Relaxed surfaces of BaFeF4 (Cmc21)

Miller indices refer to the conventional cell with roughly a = 4.3 Å, b = 14.9 Å, c = 5.8 Å. A slab's termination, or an adsorbate's site, needn't be the most stable one. Unless it was free, the lattice is the bulk crystal's, which may come from another functional.

A (010) slab (8 Ba, 32 F and 8 Fe atoms), relaxed in r2SCAN:
48
Lattice="5.6824 0 0 0 8.5915 0 0 0 29.0734" pbc="T T F"
F 1.437 0 7.982
F 1.437 4.296 7.982
F 4.351 0 8.378
F 4.351 4.296 8.378
Ba 0.014 2.148 8.897
Ba 0.014 6.444 8.897
Fe 2.674 0 9.475
Fe 2.674 4.295 9.475
F 2.673 2.147 9.676
F 2.673 6.443 9.676
F 0.761 0 10.519
F 0.761 4.295 10.519
F 3.54 -0.001 11.261
F 3.54 4.295 11.261
F 5.466 2.147 12.011
F 5.466 6.443 12.011
Fe 5.46 0 12.201
Fe 5.46 4.295 12.201
Ba 2.781 2.148 12.997
Ba 2.781 6.443 12.997
F 1.334 0 13.493
F 1.334 4.296 13.493
F 4.276 0 13.776
F 4.276 4.296 13.776
F 1.435 2.148 15.297
F 1.435 6.444 15.297
F 4.175 2.148 15.581
F 4.175 6.444 15.581
Ba 5.622 0 16.077
Ba 5.622 4.296 16.077
Fe 2.619 2.148 16.873
Fe 2.619 6.444 16.873
F 2.624 0 17.062
F 2.624 4.296 17.062
F 0.699 2.149 17.812
F 0.699 6.444 17.812
F 3.602 2.148 18.555
F 3.602 6.444 18.555
F 5.514 0.001 19.397
F 5.514 4.296 19.397
Fe 5.515 2.148 19.598
Fe 5.515 6.444 19.598
Ba 2.855 0 20.177
Ba 2.855 4.296 20.177
F 1.51 2.148 20.696
F 1.51 6.444 20.696
F 4.278 2.148 21.091
F 4.278 6.444 21.091

A (041) slab (16 Ba, 64 F and 16 Fe atoms, net moment 0.2 μB), relaxed in r2SCAN with the first 38 atoms held:
96
Lattice="8.5915 0 0 -2.148 13.5704 0 0 0 28.2215" pbc="T T F"
F 2.148 0.191 11.92
F 6.444 0.191 11.92
Ba 2.148 5.226 12.116
Ba 6.444 5.226 12.116
F 2.148 11.705 12.233
F 6.444 11.705 12.233
Fe 0 11.755 12.168
Fe 4.296 11.755 12.168
F 2.148 7.985 12.736
F 6.444 7.985 12.736
Fe 0 7.945 12.807
Fe 4.296 7.945 12.807
Ba 0 1.215 13.063
Ba 4.296 1.215 13.063
F 2.148 2.855 13.282
F 6.444 2.855 13.282
F 0 6.087 13.529
F 4.296 6.087 13.529
F 0 11.509 14.111
F 4.296 11.509 14.111
F 0 8.527 14.744
F 4.296 8.527 14.744
F 2.148 0.812 14.905
F 6.444 0.812 14.905
F 2.148 4.95 15.026
F 6.444 4.95 15.026
Ba 2.148 9.985 15.221
Ba 6.444 9.985 15.221
F 0 2.894 15.338
Fe 2.148 2.943 15.274
F 4.296 2.894 15.338
Fe 6.444 2.943 15.274
F 2.148 12.743 15.841
F 6.444 12.743 15.841
Fe 0 12.704 15.913
Fe 4.296 12.704 15.913
Ba 0 5.974 16.169
Ba 4.296 5.974 16.169
F 4.295 2.032 8.044
F 2.147 12.434 8.643
F 6.444 12.591 8.561
F -0.003 5.138 8.731
F 4.303 5.142 8.812
F 0.001 8.947 8.779
F 4.295 8.933 8.782
Ba 2.222 0.399 9.119
Ba 6.369 0.4 9.119
Fe -0.003 7.034 9.087
Fe 4.299 7.018 9.089
F 2.139 7.283 9.267
F 6.453 7.3 9.261
Fe 4.295 3.238 9.531
F 1.991 3.247 9.662
F 6.6 3.245 9.661
Fe 0 3.415 9.699
Ba 6.441 10.09 9.826
Ba 2.151 10.043 9.881
F -0.012 11.62 10.198
F 4.307 11.622 10.194
F 0 1.416 10.272
F 4.295 1.317 10.513
F 0 6.726 11.085
F 4.295 6.801 11.094
F 4.296 3.834 11.421
F 0.001 3.68 11.735
F -0.001 9.63 11.815
F 4.297 9.642 11.824
F 6.443 7.614 16.423
F 2.149 7.606 16.529
F -0.188 10.871 16.7
F 4.483 10.869 16.698
F 2.163 2.624 17.207
F 6.43 2.572 17.199
F 2.147 10.025 17.813
F 0.057 13.29 17.875
F 4.239 13.282 17.879
F 6.434 5.671 18.1
Ba 0.002 1.078 18.32
F 2.158 5.768 18.328
Fe 6.443 7.908 18.43
F -0.112 7.953 18.36
F 4.407 7.959 18.36
Ba 4.295 1.136 18.469
Fe 2.15 7.988 18.471
F 0.002 3.881 18.602
F 4.296 3.866 18.691
Fe 6.458 3.894 18.827
Fe 2.135 3.923 18.857
Ba 0.092 10.848 19.274
Ba 4.205 10.85 19.273
F 6.446 12.289 19.483
F 6.444 9.391 19.68
F 2.107 2.245 19.776
F 6.486 2.244 19.784
F 2.147 12.375 19.786
F 2.147 8.937 20.126
